Relaxed structures from a DFT study of B on Si's site next to C on Si's site in SiO2 (P3221)

They can include metastable forms, forms that only their symmetry keeps from distorting, and reference structures, such as a clean host or a free molecule. Many lattices were held, and may come from another functional. Learned potentials proposed many of the starting structures, and made any amorphous part.

A supercell with the defect (1 B, 1 C, 96 O and 46 Si atoms, net moment 1 μB), relaxed in HSE06:
144
Lattice="-12.2981 4.2602 0 -2.4596 -12.7805 0 7.3788 4.2602 10.8321" pbc="T T T"
Si -6.049 -10.535 0.024
Si -8.608 -6.276 0
Si -3.625 -6.292 0.004
Si -8.478 2.226 0.053
B -13.501 -5.83 0.419
O -4.578 -10.289 0.622
O -9.535 -1.81 0.581
O -4.615 -1.728 0.605
O -7.001 2.428 0.646
O -7.173 -6.047 0.692
O -2.189 -6.031 0.683
O -12.165 -5.914 0.671
O -11.983 2.497 0.658
O -4.674 -6.756 1.136
O -9.692 -6.719 1.1
O -12.002 -2.483 1.138
O -7.071 -2.484 1.145
O -2.152 -2.491 1.142
O -2.064 -10.856 1.164
O -4.55 1.747 1.225
O -9.534 1.758 1.169
Si -3.549 -10.733 1.782
Si -11.127 -6.453 1.782
Si -6.112 -6.511 1.81
Si -1.147 -6.522 1.81
Si -8.539 -2.259 1.766
Si -3.607 -2.219 1.764
Si -10.989 2.004 1.825
Si -6.014 1.98 1.844
O -9.047 -3.627 2.444
O -4.135 -3.597 2.404
O -1.558 0.646 2.442
O -6.588 -7.887 2.494
O -1.624 -7.917 2.461
O -11.583 -7.829 2.479
O -11.501 0.617 2.462
O -6.563 0.61 2.478
O -6.006 -5.367 2.943
O -10.975 -5.333 2.944
O -8.502 -1.105 2.895
O -3.514 -1.075 2.896
O -3.558 -9.615 2.952
O -1.068 -5.411 2.975
O 1.386 -1.151 2.995
O -5.995 3.123 2.981
Si -7.532 -8.512 3.639
Si -2.592 -8.51 3.612
Si -0.147 -4.259 3.618
Si -10.001 -4.232 3.597
Si -5.06 -4.224 3.562
Si -7.578 0.017 3.583
Si -2.557 0.036 3.561
Si -10.001 4.272 3.64
O -3.496 -7.332 4.227
O -5.986 -3.073 4.199
O -1.104 -3.118 4.228
O -8.514 1.169 4.199
O -3.491 1.192 4.184
O -8.47 -7.376 4.28
O -10.886 -3.068 4.269
O 1.333 1.104 4.325
O -9.076 -4.878 4.749
O -4.11 -4.834 4.714
O -1.696 -9.157 4.785
O 0.764 -4.857 4.807
O -6.703 -0.61 4.779
O -1.709 -0.63 4.763
O -4.158 3.648 4.812
O -9.029 3.654 4.777
Si -8.547 -6.237 5.419
Si -3.581 -6.203 5.372
Si 1.297 -6.235 5.449
Si -6.143 -1.988 5.376
Si -1.234 -2.028 5.407
Si -8.573 2.241 5.408
Si -3.618 2.249 5.395
Si 1.277 2.253 5.454
O -7.089 -5.964 6.059
O -2.146 -5.958 6.053
O 0.18 -1.791 6.129
O -9.58 -1.693 6.147
O -4.725 -1.67 6.07
O -7.133 2.379 6.107
O -2.18 2.512 6.067
O 2.737 2.505 6.085
O -4.605 -6.709 6.51
O -7.154 -2.58 6.476
O -2.3 -2.573 6.496
O 2.669 -2.519 6.517
O -4.636 1.682 6.51
O 0.274 -6.78 6.575
O 0.274 1.774 6.624
O -7.083 6.051 6.587
Si -1.177 -6.517 7.218
Si -6.023 -6.405 7.181
Si -8.534 -2.26 7.242
Si -3.724 -2.272 7.175
Si 1.25 -2.278 7.23
Si -6.051 1.966 7.231
Si -1.197 1.997 7.237
Si 3.756 2.006 7.233
O -4.335 -3.752 7.628
O -1.749 -7.896 7.824
O -1.746 0.606 7.835
O 3.213 -7.897 7.865
O 0.771 -3.656 7.911
O 3.25 0.612 7.859
O -6.478 0.637 8.03
O -4.044 5.065 7.962
O -5.898 -5.197 8.29
O -5.909 3.209 8.252
O -1.088 -5.432 8.409
O 3.968 -5.435 8.409
C -5.427 -3.957 8.376
O -3.549 -1.241 8.39
O 1.369 -1.146 8.372
O -1.142 3.113 8.403
O 3.825 3.111 8.406
Si 2.307 -8.525 9.039
Si -2.652 -0.048 9.003
Si 2.318 -0.018 9.015
Si -5.017 4.311 9.004
Si -0.185 4.258 9.011
Si -0.163 -4.288 9.063
O -5.945 -3.123 9.065
Si -7.433 -0.057 9.14
O 1.368 -7.397 9.699
O -1.121 -3.166 9.704
O 3.865 -3.186 9.72
O -3.596 1.085 9.651
O 1.388 1.119 9.673
O -5.991 5.393 9.685
O -1.093 5.41 9.687
O -1.673 -0.633 10.14
O -4.108 3.616 10.137
O 0.779 3.631 10.143
O 0.772 -4.904 10.225
O 3.261 -0.66 10.153
O 5.728 3.642 10.178
O -6.561 -0.651 10.348
O -3.96 -4.774 10.366
Si -3.623 2.229 10.79
Si 1.307 2.263 10.806
Si 6.245 2.266 10.83
